Relaxed structures: P63/mmc MoS2(0001) on Imma Ca3GeO(011)

8 cells of MoS2(0001) on 2 of Ca3GeO(011), with [11-20] along [100]; the film is strained by +4.7% and +4.6% in the plane and −1.9% along its normal. The learned potential PET-MAD placed the film on the substrate, for up to three pairs of terminations. DFT then relaxed up to 6 Å on each side of the interface, with the rest of the substrate held and the rest of the film rigid, and the same atoms of each slab alone.

The slab of Imma Ca3GeO(011) alone (60 Ca, 20 Ge and 20 O atoms), relaxed in r2SCAN+rVV10:
100
Lattice="6.6392 0 0 0 11.5154 0 0 0 40.32" pbc="T T F"
O 3.327 9.368 6.921
Ca 3.306 7.368 7.265
Ca 6.63 1.628 7.816
Ge 0.008 7.342 7.989
Ca 1.736 10.147 8.03
Ca 4.948 10.1 8.018
Ge 3.318 1.951 8.066
Ca 1.644 4.559 8.246
Ca 4.991 4.557 8.241
O 0 11.409 9.221
O 3.318 5.643 9.275
Ca 1.686 0.984 10.548
Ca 4.942 0.969 10.543
Ca 1.692 6.857 10.513
Ca 4.957 6.854 10.508
Ge 6.634 3.68 10.673
Ge 3.324 9.52 10.736
Ca 3.321 3.872 10.927
Ca 0.005 9.659 10.884
O 0.001 7.588 12.035
O 3.317 1.81 12.059
Ca 0 5.496 13.145
Ca 3.32 11.254 13.145
Ge 3.32 5.667 13.385
Ge 0 11.425 13.385
Ca 1.66 2.616 13.497
Ca 4.979 2.616 13.497
Ca 1.66 8.374 13.497
Ca 4.979 8.374 13.497
O 0 3.749 14.737
O 3.32 9.507 14.737
Ca 1.66 4.883 15.978
Ca 4.979 4.883 15.978
Ca 1.66 10.64 15.978
Ca 4.979 10.64 15.978
Ge 3.32 1.831 16.09
Ge 0 7.589 16.09
Ca 0 2.002 16.33
Ca 3.32 7.76 16.33
O 3.32 5.681 17.456
O 0 11.439 17.456
Ca 3.32 3.603 18.582
Ca 0 9.36 18.582
Ge 0 3.773 18.823
Ge 3.32 9.531 18.823
Ca 1.66 0.722 18.934
Ca 4.979 0.722 18.934
Ca 1.66 6.48 18.934
Ca 4.979 6.48 18.934
O 3.32 1.855 20.175
O 0 7.613 20.175
Ca 1.66 2.989 21.415
Ca 4.979 2.989 21.415
Ca 1.66 8.746 21.415
Ca 4.979 8.746 21.415
Ge 3.32 5.695 21.527
Ge 0 11.453 21.527
Ca 3.32 0.108 21.767
Ca 0 5.866 21.767
O 0 3.787 22.894
O 3.32 9.545 22.894
Ca 0 1.709 24.02
Ca 3.32 7.467 24.02
Ge 3.32 1.88 24.26
Ge 0 7.638 24.26
Ca 1.66 4.586 24.372
Ca 4.979 4.586 24.372
Ca 1.66 10.344 24.372
Ca 4.979 10.344 24.372
O 3.32 5.719 25.612
O 0 11.477 25.612
Ca 1.66 1.095 26.853
Ca 4.979 1.095 26.853
Ca 1.66 6.853 26.853
Ca 4.979 6.853 26.853
Ge 0 3.801 26.964
Ge 3.32 9.559 26.964
Ca 3.32 3.972 27.205
Ca 0 9.73 27.205
O 3.341 1.907 28.309
O 6.629 7.644 28.323
Ca 3.253 11.363 29.435
Ca 6.533 5.588 29.532
Ge 3.288 5.721 29.642
Ge 0.075 0.042 29.698
Ca 5.079 2.635 29.729
Ca 1.786 2.88 29.835
Ca 1.693 8.376 29.819
Ca 4.946 8.436 29.764
O 3.352 9.567 31.044
O 6.604 3.828 31.188
Ca 5.024 10.683 32.08
Ge 3.358 1.671 32.245
Ca 1.704 10.534 32.199
Ca 4.473 4.556 32.311
Ge 6.619 8.028 32.312
Ca 0.217 2.065 32.506
Ca 1.316 5.406 32.534
Ca 3.623 7.701 32.874
O 3.174 5.761 33.414

The strained slab of P63/mmc MoS2(0001) alone (32 Mo and 64 S atoms), relaxed in r2SCAN+rVV10:
96
Lattice="6.6392 0 0 0 11.5154 0 0 0 34.56" pbc="T T F"
S 1.715 1.04 6.637
S 5.035 1.04 6.637
S 0.055 3.919 6.637
S 3.375 3.919 6.637
S 1.715 6.798 6.637
S 5.035 6.798 6.637
S 0.056 9.677 6.637
S 3.375 9.677 6.637
Mo 0.055 2 8.148
Mo 3.375 2 8.147
Mo 1.715 4.879 8.147
Mo 5.035 4.879 8.147
Mo 0.056 7.758 8.147
Mo 3.375 7.758 8.147
Mo 1.715 10.637 8.148
Mo 5.035 10.637 8.148
S 1.715 1.04 9.659
S 5.035 1.04 9.659
S 0.055 3.919 9.659
S 3.375 3.919 9.659
S 1.715 6.798 9.659
S 5.035 6.798 9.659
S 0.056 9.677 9.659
S 3.375 9.677 9.659
S 0.055 2.001 12.721
S 3.375 2.001 12.721
S 1.715 4.879 12.721
S 5.035 4.879 12.721
S 0.055 7.758 12.721
S 3.375 7.758 12.721
S 1.715 10.637 12.721
S 5.035 10.637 12.721
Mo 1.715 1.04 14.236
Mo 5.034 1.04 14.236
Mo 0.055 3.919 14.236
Mo 3.374 3.919 14.236
Mo 1.715 6.798 14.236
Mo 5.034 6.798 14.236
Mo 0.055 9.677 14.236
Mo 3.374 9.677 14.236
S 0.053 1.999 15.753
S 3.373 1.999 15.753
S 1.713 4.878 15.753
S 5.033 4.878 15.753
S 0.053 7.757 15.753
S 3.373 7.757 15.753
S 1.713 10.636 15.753
S 5.033 10.636 15.753
S 1.71 1.038 18.805
S 5.03 1.038 18.805
S 0.051 3.917 18.805
S 3.37 3.917 18.805
S 1.71 6.796 18.805
S 5.03 6.796 18.805
S 0.051 9.675 18.805
S 3.37 9.675 18.805
Mo 0.051 1.999 20.321
Mo 3.371 1.999 20.321
Mo 1.711 4.878 20.321
Mo 5.031 4.878 20.321
Mo 0.051 7.757 20.321
Mo 3.371 7.757 20.321
Mo 1.711 10.636 20.321
Mo 5.031 10.636 20.321
S 1.711 1.038 21.837
S 5.03 1.038 21.837
S 0.051 3.917 21.837
S 3.371 3.917 21.837
S 1.711 6.795 21.837
S 5.03 6.795 21.837
S 0.051 9.674 21.837
S 3.371 9.674 21.837
S 0.055 2.008 24.88
S 3.375 2.008 24.88
S 1.715 4.887 24.88
S 5.034 4.887 24.88
S 0.055 7.766 24.88
S 3.375 7.766 24.88
S 1.715 10.645 24.88
S 5.034 10.645 24.88
Mo 1.715 1.046 26.397
Mo 5.034 1.046 26.397
Mo 0.055 3.925 26.397
Mo 3.374 3.925 26.397
Mo 1.715 6.804 26.397
Mo 5.034 6.804 26.397
Mo 0.055 9.683 26.397
Mo 3.374 9.683 26.397
S 0.055 2.006 27.912
S 3.374 2.006 27.912
S 1.714 4.885 27.912
S 5.034 4.885 27.912
S 0.055 7.764 27.912
S 3.374 7.764 27.912
S 1.714 10.643 27.912
S 5.034 10.643 27.912

The interface (60 Ca, 20 Ge, 32 Mo, 20 O and 64 S atoms), relaxed in r2SCAN+rVV10:
196
Lattice="6.6392 0 0 0 11.5154 0 0 0 64" pbc="T T F"
O 0.006 11.458 7.356
Ca 1.613 0.976 8.111
Ca 5.054 0.988 8.129
Ge 0.01 3.837 8.492
Ca 1.678 6.717 8.478
Ca 4.976 6.719 8.467
Ge 3.327 9.311 8.544
Ca 0.005 9.697 8.486
Ca 3.32 3.828 8.719
O 3.32 1.823 9.689
O 0 7.543 9.735
Ca 3.32 11.263 10.835
Ca 6.638 5.524 11.002
Ge 3.32 5.67 11.109
Ca 1.626 2.587 11.208
Ca 5.012 2.589 11.212
Ca 1.657 8.467 11.223
Ca 4.987 8.468 11.222
Ge 0 11.419 11.186
O 6.638 3.745 12.514
O 3.319 9.52 12.509
Ca 1.66 4.883 13.714
Ca 4.979 4.883 13.714
Ca 1.66 10.64 13.714
Ca 4.979 10.64 13.714
Ge 3.32 1.831 13.825
Ge 0 7.589 13.825
Ca 0 2.002 14.066
Ca 3.32 7.76 14.066
O 3.32 5.681 15.192
O 0 11.439 15.192
Ca 3.32 3.603 16.318
Ca 0 9.36 16.318
Ge 0 3.773 16.559
Ge 3.32 9.531 16.559
Ca 1.66 0.722 16.67
Ca 4.979 0.722 16.67
Ca 1.66 6.48 16.67
Ca 4.979 6.48 16.67
O 3.32 1.855 17.911
O 0 7.613 17.911
Ca 1.66 2.989 19.151
Ca 4.979 2.989 19.151
Ca 1.66 8.746 19.151
Ca 4.979 8.746 19.151
Ge 3.32 5.695 19.263
Ge 0 11.453 19.263
Ca 3.32 0.108 19.503
Ca 0 5.866 19.503
O 0 3.787 20.63
O 3.32 9.545 20.63
Ca 0 1.709 21.756
Ca 3.32 7.467 21.756
Ge 3.32 1.88 21.996
Ge 0 7.638 21.996
Ca 1.66 4.586 22.108
Ca 4.979 4.586 22.108
Ca 1.66 10.344 22.108
Ca 4.979 10.344 22.108
O 3.32 5.719 23.348
O 0 11.477 23.348
Ca 1.66 1.095 24.589
Ca 4.979 1.095 24.589
Ca 1.66 6.853 24.589
Ca 4.979 6.853 24.589
Ge 0 3.801 24.7
Ge 3.32 9.559 24.7
Ca 3.32 3.972 24.941
Ca 0 9.73 24.941
O 3.32 1.894 26.067
O 0 7.651 26.067
Ca 0 5.573 27.193
Ca 3.32 11.331 27.193
Ge 3.32 5.744 27.433
Ge 0 11.502 27.433
Ca 1.66 2.692 27.545
Ca 4.979 2.692 27.545
Ca 1.66 8.45 27.545
Ca 4.979 8.45 27.545
O 6.635 3.781 28.746
O 3.319 9.566 28.756
Ge 6.628 7.633 29.977
Ca 4.916 4.758 30.083
Ca 1.577 4.977 30.13
Ca 1.596 10.498 30.128
Ca 4.934 10.685 30.087
Ca 0.101 1.933 30.247
Ge 3.313 1.928 30.259
Ca 3.459 7.698 30.279
O 6.623 0.021 31.593
O 3.335 5.715 31.583
Ge 3.312 9.74 32.517
Ge 0.01 3.697 32.55
Ca 3.074 3.858 32.88
Ca 1.665 0.753 33.009
Ca 5.049 1.031 32.962
Ca 5.238 6.287 33.021
Ca 6.344 9.564 32.969
Ca 1.997 7.014 33.123
O 0.083 7.612 33.336
S 3.384 5.688 35.347
S 0.033 11.449 35.327
S 1.713 2.813 35.353
S 5.019 2.819 35.356
S 0.065 5.658 35.438
S 4.991 8.596 35.444
S 3.366 11.452 35.37
S 1.753 8.615 35.464
Mo 1.728 0.913 36.888
Mo 4.997 0.923 36.895
Mo 3.372 3.743 36.888
Mo 0.044 3.755 36.898
Mo 1.699 6.67 36.915
Mo 5.06 6.667 36.913
Mo 0.045 9.514 36.918
Mo 3.378 9.556 36.958
S 1.714 2.809 38.398
S 5.02 2.814 38.406
S 0.059 5.68 38.423
S 3.377 5.681 38.374
S 1.703 8.573 38.445
S 5.042 8.567 38.446
S 0.043 11.469 38.362
S 3.363 11.495 38.422
S 1.713 0.896 41.497
S 5.033 0.896 41.497
S 0.053 3.775 41.497
S 3.373 3.775 41.497
S 1.713 6.654 41.497
S 5.033 6.654 41.497
S 0.053 9.533 41.497
S 3.373 9.533 41.497
Mo 1.713 2.815 43.012
Mo 5.032 2.815 43.012
Mo 0.053 5.694 43.012
Mo 3.372 5.694 43.012
Mo 1.713 8.573 43.012
Mo 5.032 8.573 43.012
Mo 0.053 11.452 43.012
Mo 3.372 11.452 43.012
S 1.711 0.895 44.529
S 5.031 0.895 44.529
S 0.051 3.774 44.529
S 3.371 3.774 44.529
S 1.711 6.653 44.529
S 5.031 6.653 44.529
S 0.051 9.532 44.529
S 3.371 9.532 44.529
S 1.708 2.813 47.581
S 5.028 2.813 47.581
S 0.049 5.692 47.581
S 3.368 5.692 47.581
S 1.708 8.57 47.581
S 5.028 8.57 47.581
S 0.049 11.449 47.581
S 3.368 11.449 47.581
Mo 1.709 0.895 49.097
Mo 5.029 0.895 49.097
Mo 0.05 3.774 49.097
Mo 3.369 3.774 49.097
Mo 1.709 6.652 49.097
Mo 5.029 6.652 49.097
Mo 0.05 9.531 49.097
Mo 3.369 9.531 49.097
S 1.709 2.812 50.613
S 5.029 2.812 50.613
S 0.049 5.691 50.613
S 3.369 5.691 50.613
S 1.709 8.57 50.613
S 5.029 8.57 50.613
S 0.049 11.449 50.613
S 3.369 11.449 50.613
S 1.713 0.904 53.656
S 5.032 0.904 53.656
S 0.053 3.783 53.656
S 3.373 3.783 53.656
S 1.713 6.661 53.656
S 5.032 6.661 53.656
S 0.053 9.54 53.656
S 3.373 9.54 53.656
Mo 1.713 2.821 55.173
Mo 5.032 2.821 55.173
Mo 0.053 5.7 55.173
Mo 3.373 5.7 55.173
Mo 1.713 8.579 55.173
Mo 5.032 8.579 55.173
Mo 0.053 11.457 55.173
Mo 3.373 11.457 55.173
S 1.712 0.902 56.689
S 5.032 0.902 56.689
S 0.053 3.781 56.689
S 3.372 3.781 56.689
S 1.712 6.66 56.689
S 5.032 6.66 56.689
S 0.053 9.538 56.689
S 3.372 9.538 56.689

The slab of Imma Ca3GeO(011) alone (60 Ca, 20 Ge and 20 O atoms), relaxed in r2SCAN+rVV10:
100
Lattice="6.6392 0 0 0 11.5154 0 0 0 40.32" pbc="T T F"
O 0.006 11.458 6.915
Ca 1.613 0.976 7.669
Ca 5.054 0.988 7.687
Ge 0.01 3.837 8.05
Ca 1.678 6.717 8.036
Ca 4.976 6.719 8.025
Ca 0.005 9.697 8.044
Ge 3.327 9.311 8.102
Ca 3.32 3.828 8.277
O 3.32 1.823 9.248
O 0 7.543 9.293
Ca 3.32 11.263 10.393
Ca 6.638 5.524 10.561
Ge 3.32 5.67 10.668
Ge 0 11.419 10.744
Ca 1.626 2.587 10.766
Ca 5.012 2.589 10.77
Ca 1.657 8.467 10.781
Ca 4.987 8.468 10.78
O 6.638 3.745 12.073
O 3.319 9.52 12.067
Ca 1.66 4.883 13.272
Ca 4.979 4.883 13.272
Ca 1.66 10.64 13.272
Ca 4.979 10.64 13.272
Ge 3.32 1.831 13.384
Ge 0 7.589 13.384
Ca 0 2.002 13.624
Ca 3.32 7.76 13.624
O 3.32 5.681 14.75
O 0 11.439 14.75
Ca 3.32 3.603 15.876
Ca 0 9.36 15.876
Ge 0 3.773 16.117
Ge 3.32 9.531 16.117
Ca 1.66 0.722 16.228
Ca 4.979 0.722 16.228
Ca 1.66 6.48 16.228
Ca 4.979 6.48 16.228
O 3.32 1.855 17.469
O 0 7.613 17.469
Ca 1.66 2.989 18.709
Ca 4.979 2.989 18.709
Ca 1.66 8.746 18.709
Ca 4.979 8.746 18.709
Ge 3.32 5.695 18.821
Ge 0 11.453 18.821
Ca 3.32 0.108 19.061
Ca 0 5.866 19.061
O 0 3.787 20.188
O 3.32 9.545 20.188
Ca 0 1.709 21.314
Ca 3.32 7.467 21.314
Ge 3.32 1.88 21.554
Ge 0 7.638 21.554
Ca 1.66 4.586 21.666
Ca 4.979 4.586 21.666
Ca 1.66 10.344 21.666
Ca 4.979 10.344 21.666
O 3.32 5.719 22.906
O 0 11.477 22.906
Ca 1.66 1.095 24.147
Ca 4.979 1.095 24.147
Ca 1.66 6.853 24.147
Ca 4.979 6.853 24.147
Ge 0 3.801 24.258
Ge 3.32 9.559 24.258
Ca 3.32 3.972 24.499
Ca 0 9.73 24.499
O 3.32 1.894 25.625
O 0 7.651 25.625
Ca 0 5.573 26.751
Ca 3.32 11.331 26.751
Ge 3.32 5.744 26.991
Ge 0 11.502 26.991
Ca 1.66 2.692 27.103
Ca 4.979 2.692 27.103
Ca 1.66 8.45 27.103
Ca 4.979 8.45 27.103
O 0.008 3.823 28.331
O 3.318 9.568 28.322
Ca 1.752 4.847 29.55
Ge 0.025 7.656 29.622
Ca 5.009 10.535 29.633
Ca 1.668 10.673 29.559
Ca 5.083 5.068 29.693
Ge 3.332 1.96 29.756
Ca 6.548 2.002 29.778
Ca 3.2 7.793 29.988
O 0.016 11.498 31.062
O 3.231 5.799 31.243
Ca 3.517 3.848 32.236
Ge 3.287 9.879 32.221
Ca 1.671 0.965 32.266
Ca 0.231 9.357 32.318
Ca 5.013 0.78 32.386
Ge 6.599 3.508 32.356
Ca 1.012 6.239 32.427
Ca 4.432 7.215 33.035
O 6.413 7.605 33.406

The interface (60 Ca, 20 Ge, 32 Mo, 20 O and 64 S atoms), relaxed in r2SCAN+rVV10:
196
Lattice="6.6392 0 0 0 11.5154 0 0 0 67.2" pbc="T T F"
Ca 4.885 10.438 7.434
O 6.458 11.263 8.576
Ca 1.562 0.927 9.336
Ge 3.476 9.561 9.77
Ca 5.096 0.99 9.946
Ge 6.481 3.639 9.89
Ca 4.964 6.75 9.897
Ca 2.963 3.948 10.027
Ca 0.264 9.544 9.964
O 3.189 1.87 11.026
O 6.563 7.615 11.172
Ca 0.163 5.531 12.172
Ca 3.227 11.318 12.257
Ca 1.839 8.25 12.393
Ca 1.459 2.512 12.499
Ge 3.393 5.667 12.518
Ge 6.631 11.391 12.503
Ca 4.831 2.831 12.573
Ca 5.127 8.522 12.659
O 6.625 3.758 13.848
O 3.321 9.521 13.815
Ca 1.66 4.883 15.045
Ca 4.979 4.883 15.045
Ca 1.66 10.64 15.045
Ca 4.979 10.64 15.045
Ge 3.32 1.831 15.156
Ge 0 7.589 15.156
Ca 0 2.002 15.397
Ca 3.32 7.76 15.397
O 3.32 5.681 16.523
O 0 11.439 16.523
Ca 3.32 3.603 17.649
Ca 0 9.36 17.649
Ge 0 3.773 17.889
Ge 3.32 9.531 17.889
Ca 1.66 0.722 18.001
Ca 4.979 0.722 18.001
Ca 1.66 6.48 18.001
Ca 4.979 6.48 18.001
O 3.32 1.855 19.241
O 0 7.613 19.241
Ca 1.66 2.989 20.482
Ca 4.979 2.989 20.482
Ca 1.66 8.746 20.482
Ca 4.979 8.746 20.482
Ge 3.32 5.695 20.594
Ge 0 11.453 20.594
Ca 3.32 0.108 20.834
Ca 0 5.866 20.834
O 0 3.787 21.96
O 3.32 9.545 21.96
Ca 0 1.709 23.086
Ca 3.32 7.467 23.086
Ge 3.32 1.88 23.327
Ge 0 7.638 23.327
Ca 1.66 4.586 23.438
Ca 4.979 4.586 23.438
Ca 1.66 10.344 23.438
Ca 4.979 10.344 23.438
O 3.32 5.719 24.679
O 0 11.477 24.679
Ca 1.66 1.095 25.919
Ca 4.979 1.095 25.919
Ca 1.66 6.853 25.919
Ca 4.979 6.853 25.919
Ge 0 3.801 26.031
Ge 3.32 9.559 26.031
Ca 3.32 3.972 26.271
Ca 0 9.73 26.271
O 3.32 1.894 27.398
O 0 7.651 27.398
Ca 0 5.573 28.524
Ca 3.32 11.331 28.524
Ge 3.32 5.744 28.764
Ge 0 11.502 28.764
Ca 1.66 2.692 28.876
Ca 4.979 2.692 28.876
Ca 1.66 8.45 28.876
Ca 4.979 8.45 28.876
O 6.636 3.789 30.081
O 3.318 9.553 30.091
Ca 4.808 4.735 31.262
Ge 6.597 7.66 31.319
Ge 3.379 1.938 31.404
Ca 5.146 10.473 31.396
Ca 1.43 5.007 31.539
Ca 1.872 10.817 31.596
Ca 0.099 1.955 31.732
Ca 3.118 7.714 31.65
O 3.314 5.625 32.696
O 0.012 11.395 32.817
Ca 5.089 6.665 33.794
Ge 3.617 9.616 33.939
Ca 3.08 3.769 33.979
Ge 6.333 3.831 34.059
Ca 0.503 9.191 34.138
Ca 5.183 0.739 34.243
O 6.21 7.589 35.484
Ca 0.171 5.692 36.383
Ca 4.641 8.727 36.503
S 1.418 1.033 38.542
S 4.732 1.029 38.531
S 3.073 3.895 38.53
S 6.406 3.876 38.56
S 4.742 6.746 38.564
S 1.471 6.795 38.589
S 3.045 9.691 38.592
S 6.406 9.692 38.563
Mo 6.392 0.099 40.049
Mo 1.433 2.933 40.048
Mo 4.726 2.937 40.038
Mo 3.075 0.099 40.056
Mo 3.089 5.781 40.067
Mo 6.426 5.804 40.059
Mo 1.41 8.711 40.074
Mo 4.739 8.715 40.057
S 6.4 3.887 41.55
S 4.756 6.775 41.548
S 1.415 1.035 41.561
S 4.736 1.041 41.555
S 3.084 3.88 41.562
S 1.434 6.774 41.566
S 3.079 9.678 41.564
S 6.388 9.683 41.555
S 3.078 0.062 44.633
S 6.398 0.062 44.633
S 1.418 2.941 44.633
S 4.738 2.941 44.633
S 3.078 5.819 44.633
S 6.398 5.819 44.633
S 1.418 8.698 44.633
S 4.738 8.698 44.633
Mo 1.418 1.022 46.149
Mo 4.738 1.022 46.149
Mo 3.078 3.901 46.149
Mo 6.397 3.901 46.149
Mo 1.418 6.78 46.149
Mo 4.738 6.78 46.149
Mo 3.078 9.659 46.149
Mo 6.397 9.659 46.149
S 3.076 0.063 47.666
S 6.396 0.063 47.666
S 1.417 2.942 47.666
S 4.736 2.942 47.666
S 3.076 5.821 47.666
S 6.396 5.821 47.666
S 1.417 8.7 47.666
S 4.736 8.7 47.666
S 1.414 1.024 50.718
S 4.734 1.024 50.718
S 3.074 3.903 50.718
S 6.393 3.903 50.718
S 1.414 6.782 50.718
S 4.734 6.782 50.718
S 3.074 9.661 50.718
S 6.393 9.661 50.718
Mo 3.075 0.063 52.234
Mo 6.394 0.063 52.234
Mo 1.415 2.942 52.234
Mo 4.734 2.942 52.234
Mo 3.075 5.821 52.234
Mo 6.394 5.821 52.234
Mo 1.415 8.7 52.234
Mo 4.734 8.7 52.234
S 1.415 1.025 53.75
S 4.734 1.025 53.75
S 3.074 3.904 53.75
S 6.394 3.904 53.75
S 1.415 6.782 53.75
S 4.734 6.782 53.75
S 3.074 9.661 53.75
S 6.394 9.661 53.75
S 3.078 0.054 56.792
S 6.398 0.054 56.792
S 1.418 2.933 56.792
S 4.738 2.933 56.792
S 3.078 5.812 56.792
S 6.398 5.812 56.792
S 1.418 8.691 56.792
S 4.738 8.691 56.792
Mo 1.418 1.016 58.31
Mo 4.738 1.016 58.31
Mo 3.078 3.895 58.31
Mo 6.397 3.895 58.31
Mo 1.418 6.774 58.31
Mo 4.738 6.774 58.31
Mo 3.078 9.653 58.31
Mo 6.397 9.653 58.31
S 3.078 0.056 59.825
S 6.397 0.056 59.825
S 1.418 2.935 59.825
S 4.738 2.935 59.825
S 3.078 5.814 59.825
S 6.397 5.814 59.825
S 1.418 8.693 59.825
S 4.738 8.693 59.825

The slab of Imma Ca3GeO(011) alone (60 Ca, 20 Ge and 20 O atoms), relaxed in r2SCAN+rVV10:
100
Lattice="6.6392 0 0 0 11.5154 0 0 0 43.2" pbc="T T F"
Ca 4.885 10.438 7.085
O 6.458 11.263 8.226
Ca 1.562 0.927 8.987
Ge 3.476 9.561 9.421
Ge 6.481 3.639 9.54
Ca 4.964 6.75 9.548
Ca 5.096 0.99 9.596
Ca 0.264 9.544 9.614
Ca 2.963 3.948 9.677
O 3.189 1.87 10.676
O 6.563 7.615 10.823
Ca 0.163 5.531 11.822
Ca 3.227 11.318 11.907
Ca 1.839 8.25 12.043
Ca 1.459 2.512 12.15
Ca 4.831 2.831 12.223
Ge 3.393 5.667 12.169
Ge 6.631 11.391 12.153
Ca 5.127 8.522 12.31
O 6.625 3.758 13.499
O 3.321 9.521 13.465
Ca 1.66 4.883 14.695
Ca 4.979 4.883 14.695
Ca 1.66 10.64 14.695
Ca 4.979 10.64 14.695
Ge 3.32 1.831 14.806
Ge 0 7.589 14.806
Ca 0 2.002 15.047
Ca 3.32 7.76 15.047
O 3.32 5.681 16.173
O 0 11.439 16.173
Ca 3.32 3.603 17.299
Ca 0 9.36 17.299
Ge 0 3.773 17.54
Ge 3.32 9.531 17.54
Ca 1.66 0.722 17.651
Ca 4.979 0.722 17.651
Ca 1.66 6.48 17.651
Ca 4.979 6.48 17.651
O 3.32 1.855 18.892
O 0 7.613 18.892
Ca 1.66 2.989 20.132
Ca 4.979 2.989 20.132
Ca 1.66 8.746 20.132
Ca 4.979 8.746 20.132
Ge 3.32 5.695 20.244
Ge 0 11.453 20.244
Ca 3.32 0.108 20.484
Ca 0 5.866 20.484
O 0 3.787 21.61
O 3.32 9.545 21.61
Ca 0 1.709 22.736
Ca 3.32 7.467 22.736
Ge 3.32 1.88 22.977
Ge 0 7.638 22.977
Ca 1.66 4.586 23.089
Ca 4.979 4.586 23.089
Ca 1.66 10.344 23.089
Ca 4.979 10.344 23.089
O 3.32 5.719 24.329
O 0 11.477 24.329
Ca 1.66 1.095 25.57
Ca 4.979 1.095 25.57
Ca 1.66 6.853 25.57
Ca 4.979 6.853 25.57
Ge 0 3.801 25.681
Ge 3.32 9.559 25.681
Ca 3.32 3.972 25.922
Ca 0 9.73 25.922
O 3.32 1.894 27.048
O 0 7.651 27.048
Ca 0 5.573 28.174
Ca 3.32 11.331 28.174
Ge 3.32 5.744 28.414
Ge 0 11.502 28.414
Ca 1.66 2.692 28.526
Ca 4.979 2.692 28.526
Ca 1.66 8.45 28.526
Ca 4.979 8.45 28.526
O 6.623 3.818 29.748
O 3.314 9.567 29.772
Ca 5.11 10.586 30.911
Ca 4.83 4.768 30.988
Ge 3.392 1.912 31.066
Ca 1.48 5.039 31.069
Ge 6.626 7.699 31.084
Ca 1.796 10.832 31.134
Ca 3.224 7.768 31.301
Ca 0.138 2.03 31.393
O 6.546 11.47 32.396
O 3.187 5.714 32.552
Ca 2.994 3.631 33.568
Ca 5.108 6.598 33.633
Ca 0.27 9.566 33.619
Ca 4.953 0.82 33.693
Ge 6.468 3.918 33.706
Ge 3.468 9.512 33.8
Ca 1.568 6.667 34.207
O 6.455 7.836 34.991
Ca 4.902 8.681 36.132
